Relaxed structures from a DFT study of HI adsorbed on α-quartz SiO2(0001) with 9.7 geminal silanols per nm²

They can include metastable forms and reference structures, such as a clean host or a free molecule. Learned potentials proposed many of the starting structures, and made any amorphous part.

A slab (H29IO84Si35), relaxed in r2SCAN+rVV10 with the first 56 atoms held:
149
Lattice="12.8783 0 0 -6.4392 11.153 0 0 0 26" pbc="T T F"
O 4.898 0.035 5
H 0.004 0.703 5.009
O 0.299 1.628 5
H 8.283 2.296 5.009
O 8.578 3.221 5
H 3.683 3.89 5.009
O 3.978 4.815 5
H -0.916 5.483 5.009
O -0.621 6.408 5
H 7.363 7.076 5.009
O 7.658 8.001 5
H 2.764 8.669 5.009
O 3.058 9.595 5
H -1.836 10.263 5.009
H 6.634 0.006 5.192
H 2.035 1.599 5.192
H 10.314 3.192 5.192
H 5.714 4.786 5.192
H 1.115 6.379 5.192
H -3.485 7.972 5.192
H 4.794 9.565 5.192
O 7.541 0.274 5.441
O 2.942 1.867 5.441
O -1.658 3.46 5.441
O 6.621 5.053 5.441
O 2.022 6.647 5.441
O -2.578 8.24 5.441
O 5.701 9.833 5.441
Si 4.106 0.968 6.098
Si -0.493 2.562 6.098
Si 7.786 4.155 6.098
Si 3.187 5.748 6.098
Si -1.413 7.341 6.098
Si 6.866 8.935 6.098
Si 2.267 10.528 6.098
O 9.677 0.513 6.697
O 5.077 2.107 6.697
O 0.478 3.7 6.697
O 8.757 5.293 6.697
O 4.157 6.887 6.697
O -0.442 8.48 6.697
O -5.042 10.073 6.697
O -0.869 1.538 7.291
O 7.41 3.131 7.291
O 2.81 4.724 7.291
O -1.789 6.317 7.291
O 6.49 7.911 7.291
O 1.891 9.504 7.291
O -2.709 11.097 7.291
Si 10.744 0.739 7.89
Si 6.144 2.333 7.89
Si 1.545 3.926 7.89
Si -3.054 5.519 7.89
Si 5.224 7.113 7.89
Si 0.625 8.706 7.89
Si -3.974 10.299 7.89
O 6.619 0.914 8.485
O 2.019 2.507 8.486
O 10.297 4.099 8.484
O 5.697 5.693 8.486
O 1.097 7.286 8.486
O -3.501 8.879 8.485
O 4.779 10.472 8.482
O 10.064 1.572 9.095
O 5.466 3.167 9.096
O 0.866 4.762 9.095
O 9.146 6.354 9.095
O 4.543 7.946 9.094
O -0.052 9.542 9.096
O -4.651 11.135 9.096
Si 1.75 1.476 9.701
Si 10.024 3.067 9.697
Si 5.425 4.661 9.699
Si 0.827 6.256 9.701
Si -3.772 7.848 9.699
Si 4.504 9.441 9.695
Si -0.091 11.037 9.7
O 4.896 0.095 10.375
O 0.296 1.685 10.374
O 8.57 3.274 10.368
O 3.973 4.868 10.374
O -0.623 6.466 10.38
O 7.654 8.058 10.374
O 3.05 9.651 10.367
O 7.489 0.121 10.821
O 2.892 1.714 10.821
O -1.715 3.302 10.819
O 6.567 4.897 10.82
O 1.971 6.493 10.818
O -2.63 8.085 10.819
O 5.643 9.677 10.817
Si 4.187 1.028 11.49
Si -0.413 2.626 11.482
Si 7.867 4.215 11.481
Si 3.268 5.809 11.485
Si -1.333 7.406 11.49
Si 6.943 8.999 11.481
Si 2.35 10.591 11.481
O 9.862 0.529 11.985
O 5.255 2.118 12.008
O 0.651 3.728 11.983
O 8.939 5.308 11.982
O 4.339 6.902 11.99
O -0.267 8.502 11.999
O -4.874 10.102 11.985
O 3.733 0.187 12.791
O -0.857 1.795 12.797
O 7.423 3.384 12.794
O 2.816 4.98 12.797
O -1.785 6.573 12.8
O 6.498 8.171 12.796
O 1.905 9.758 12.793
Si 10.773 0.886 13.28
Si 6.175 2.483 13.293
Si 1.564 4.077 13.278
Si -3.033 5.662 13.28
Si 5.25 7.263 13.282
Si 0.656 8.856 13.285
Si -3.951 10.432 13.277
O 6.918 1.238 14.012
O 2.294 2.819 13.983
O -2.289 4.412 13.988
O 5.994 6.018 13.997
O 1.395 7.602 13.991
O -3.217 9.17 13.968
O 5.075 10.79 13.992
H 6.508 0.369 14.198
H 1.879 1.957 14.175
H 10.18 3.545 14.179
H 5.589 5.145 14.182
H 0.985 6.734 14.179
H -3.632 8.307 14.168
H 4.666 9.921 14.179
O 1.566 0.16 14.31
H 8.891 1.586 14.276
O 9.846 1.779 14.29
O 5.271 3.404 14.298
H -0.311 4.782 14.282
O 0.643 4.977 14.288
H 7.96 6.356 14.277
O 8.915 6.55 14.291
H 3.371 7.966 14.28
O 4.325 8.162 14.289
H -1.2 9.577 14.332
O -0.246 9.763 14.304
H -5.829 11.123 14.289
H 4.329 3.172 14.359
I 3.97 0.672 16.645
H 5.415 1.051 17.261

A slab (H29IO84Si35), relaxed in r2SCAN+rVV10 with the first 56 atoms held:
149
Lattice="12.8783 0 0 -6.4392 11.153 0 0 0 26" pbc="T T F"
O 4.898 0.035 5
H 0.004 0.703 5.009
O 0.299 1.628 5
H 8.283 2.296 5.009
O 8.578 3.221 5
H 3.683 3.89 5.009
O 3.978 4.815 5
H -0.916 5.483 5.009
O -0.621 6.408 5
H 7.363 7.076 5.009
O 7.658 8.001 5
H 2.764 8.669 5.009
O 3.058 9.595 5
H -1.836 10.263 5.009
H 6.634 0.006 5.192
H 2.035 1.599 5.192
H 10.314 3.192 5.192
H 5.714 4.786 5.192
H 1.115 6.379 5.192
H -3.485 7.972 5.192
H 4.794 9.565 5.192
O 7.541 0.274 5.441
O 2.942 1.867 5.441
O -1.658 3.46 5.441
O 6.621 5.053 5.441
O 2.022 6.647 5.441
O -2.578 8.24 5.441
O 5.701 9.833 5.441
Si 4.106 0.968 6.098
Si -0.493 2.562 6.098
Si 7.786 4.155 6.098
Si 3.187 5.748 6.098
Si -1.413 7.341 6.098
Si 6.866 8.935 6.098
Si 2.267 10.528 6.098
O 9.677 0.513 6.697
O 5.077 2.107 6.697
O 0.478 3.7 6.697
O 8.757 5.293 6.697
O 4.157 6.887 6.697
O -0.442 8.48 6.697
O -5.042 10.073 6.697
O -0.869 1.538 7.291
O 7.41 3.131 7.291
O 2.81 4.724 7.291
O -1.789 6.317 7.291
O 6.49 7.911 7.291
O 1.891 9.504 7.291
O -2.709 11.097 7.291
Si 10.744 0.739 7.89
Si 6.144 2.333 7.89
Si 1.545 3.926 7.89
Si -3.054 5.519 7.89
Si 5.224 7.113 7.89
Si 0.625 8.706 7.89
Si -3.974 10.299 7.89
O 6.617 0.913 8.485
O 2.018 2.505 8.482
O 10.299 4.1 8.485
O 5.698 5.694 8.486
O 1.097 7.286 8.485
O -3.502 8.879 8.486
O 4.777 10.473 8.486
O 10.067 1.575 9.096
O 5.467 3.169 9.096
O 0.865 4.759 9.095
O 9.146 6.353 9.096
O 4.545 7.949 9.095
O -0.053 9.541 9.095
O -4.655 11.133 9.094
Si 1.744 1.474 9.695
Si 10.028 3.07 9.7
Si 5.429 4.663 9.701
Si 0.825 6.254 9.697
Si -3.773 7.847 9.699
Si 4.507 9.442 9.701
Si -0.092 11.035 9.7
O 4.894 0.092 10.375
O 0.291 1.684 10.368
O 8.577 3.281 10.375
O 3.976 4.872 10.375
O -0.629 6.46 10.37
O 7.653 8.055 10.375
O 3.057 9.654 10.38
O 7.489 0.119 10.819
O 2.884 1.711 10.817
O -1.709 3.307 10.82
O 6.572 4.9 10.82
O 1.965 6.489 10.819
O -2.632 8.084 10.82
O 5.652 9.68 10.818
Si 4.184 1.033 11.482
Si -0.41 2.624 11.482
Si 7.867 4.215 11.489
Si 3.267 5.813 11.482
Si -1.332 7.401 11.482
Si 6.948 8.996 11.485
Si 2.346 10.593 11.49
O 9.851 0.537 11.999
O 5.245 2.137 11.985
O 0.664 3.716 11.986
O 8.934 5.306 12.007
O 4.33 6.916 11.982
O -0.26 8.495 11.983
O -4.859 10.089 11.99
O 3.739 0.206 12.797
O -0.855 1.792 12.794
O 7.413 3.374 12.791
O 2.822 4.983 12.797
O -1.777 6.572 12.795
O 6.496 8.168 12.797
O 1.895 9.76 12.8
Si 10.774 0.89 13.286
Si 6.168 2.466 13.277
Si 1.574 4.074 13.28
Si -3.025 5.671 13.293
Si 5.243 7.264 13.278
Si 0.647 8.85 13.28
Si -3.948 10.45 13.283
O 6.902 1.204 13.968
O 2.317 2.825 13.992
O -2.283 4.426 14.012
O 5.974 6.006 13.982
O 1.39 7.599 13.989
O -3.205 9.204 13.997
O 5.075 10.789 13.991
H 6.487 0.341 14.168
H 1.907 1.956 14.179
H 10.184 3.557 14.2
H 5.56 5.144 14.174
H 0.981 6.732 14.179
H -3.611 8.332 14.181
H 4.665 9.921 14.179
H 0.612 -0.001 14.281
O 1.566 0.196 14.289
H 8.918 1.609 14.332
O 9.872 1.796 14.305
H 4.291 3.158 14.289
O 5.247 3.348 14.31
H -0.308 4.773 14.277
O 0.647 4.966 14.29
O 8.948 6.591 14.297
H 3.369 7.968 14.283
O 4.323 8.163 14.289
H -1.238 9.543 14.277
O -0.284 9.737 14.291
H 8.005 6.359 14.355
I 7.643 3.859 16.651
H 9.083 4.231 17.281

A slab (H29IO84Si35), relaxed in r2SCAN+rVV10 with the first 56 atoms held:
149
Lattice="12.8783 0 0 -6.4392 11.153 0 0 0 26" pbc="T T F"
O 4.898 0.035 5
H 0.004 0.703 5.009
O 0.299 1.628 5
H 8.283 2.296 5.009
O 8.578 3.221 5
H 3.683 3.89 5.009
O 3.978 4.815 5
H -0.916 5.483 5.009
O -0.621 6.408 5
H 7.363 7.076 5.009
O 7.658 8.001 5
H 2.764 8.669 5.009
O 3.058 9.595 5
H -1.836 10.263 5.009
H 6.634 0.006 5.192
H 2.035 1.599 5.192
H 10.314 3.192 5.192
H 5.714 4.786 5.192
H 1.115 6.379 5.192
H -3.485 7.972 5.192
H 4.794 9.565 5.192
O 7.541 0.274 5.441
O 2.942 1.867 5.441
O -1.658 3.46 5.441
O 6.621 5.053 5.441
O 2.022 6.647 5.441
O -2.578 8.24 5.441
O 5.701 9.833 5.441
Si 4.106 0.968 6.098
Si -0.493 2.562 6.098
Si 7.786 4.155 6.098
Si 3.187 5.748 6.098
Si -1.413 7.341 6.098
Si 6.866 8.935 6.098
Si 2.267 10.528 6.098
O 9.677 0.513 6.697
O 5.077 2.107 6.697
O 0.478 3.7 6.697
O 8.757 5.293 6.697
O 4.157 6.887 6.697
O -0.442 8.48 6.697
O -5.042 10.073 6.697
O -0.869 1.538 7.291
O 7.41 3.131 7.291
O 2.81 4.724 7.291
O -1.789 6.317 7.291
O 6.49 7.911 7.291
O 1.891 9.504 7.291
O -2.709 11.097 7.291
Si 10.744 0.739 7.89
Si 6.144 2.333 7.89
Si 1.545 3.926 7.89
Si -3.054 5.519 7.89
Si 5.224 7.113 7.89
Si 0.625 8.706 7.89
Si -3.974 10.299 7.89
O 6.614 0.913 8.487
O 2.02 2.508 8.487
O 10.299 4.098 8.481
O 5.696 5.693 8.485
O 1.098 7.287 8.488
O -3.502 8.879 8.485
O 4.779 10.471 8.48
O 10.065 1.572 9.095
O 5.466 3.168 9.096
O 0.866 4.763 9.094
O 9.148 6.353 9.096
O 4.543 7.946 9.094
O -0.053 9.543 9.096
O -4.65 11.136 9.096
Si 1.752 1.476 9.702
Si 10.025 3.067 9.695
Si 5.426 4.662 9.7
Si 0.829 6.256 9.702
Si -3.771 7.847 9.699
Si 4.503 9.441 9.694
Si -0.092 11.036 9.703
O 4.899 0.091 10.388
O 0.299 1.685 10.377
O 8.572 3.278 10.365
O 3.975 4.867 10.378
O -0.621 6.468 10.382
O 7.652 8.052 10.37
O 3.051 9.652 10.367
O 7.492 0.122 10.819
O 2.895 1.714 10.82
O -1.713 3.303 10.816
O 6.569 4.9 10.818
O 1.973 6.49 10.821
O -2.63 8.086 10.82
O 5.645 9.676 10.814
Si 4.187 1.03 11.498
Si -0.412 2.629 11.482
Si 7.87 4.219 11.478
Si 3.269 5.806 11.49
Si -1.332 7.408 11.491
Si 6.943 8.995 11.476
Si 2.351 10.592 11.482
O 9.865 0.53 11.985
O 5.255 2.119 12.016
O 0.65 3.732 11.983
O 8.941 5.314 11.98
O 4.34 6.9 11.995
O -0.267 8.506 12
O -4.867 10.096 11.973
O 3.721 0.197 12.803
O -0.857 1.8 12.798
O 7.429 3.387 12.791
O 2.817 4.976 12.801
O -1.784 6.577 12.802
O 6.499 8.174 12.794
O 1.908 9.758 12.793
Si 10.773 0.89 13.28
Si 6.184 2.485 13.294
Si 1.561 4.078 13.281
Si -3.033 5.667 13.28
Si 5.253 7.265 13.285
Si 0.659 8.857 13.286
Si -3.96 10.43 13.273
O 6.934 1.238 14.002
O 2.279 2.815 13.99
O -2.292 4.415 13.988
O 5.999 6.023 14.002
O 1.401 7.601 13.986
O -3.227 9.179 13.983
O 5.082 10.793 13.988
H 6.518 0.379 14.217
H 1.851 1.957 14.168
H 10.177 3.549 14.181
H 5.598 5.149 14.187
H 0.988 6.735 14.181
H -3.636 8.311 14.175
H 4.672 9.925 14.178
O 1.532 0.148 14.295
H 8.892 1.583 14.281
O 9.846 1.779 14.291
O 5.289 3.41 14.302
H -0.313 4.787 14.285
O 0.641 4.981 14.289
H 7.96 6.358 14.28
O 8.915 6.556 14.289
H 3.376 7.971 14.285
O 4.33 8.168 14.29
H -1.191 9.575 14.347
O -0.238 9.762 14.308
H -5.864 11.109 14.257
H 4.353 3.166 14.394
H 2.735 0.357 16.153
I 4.171 0.732 16.802
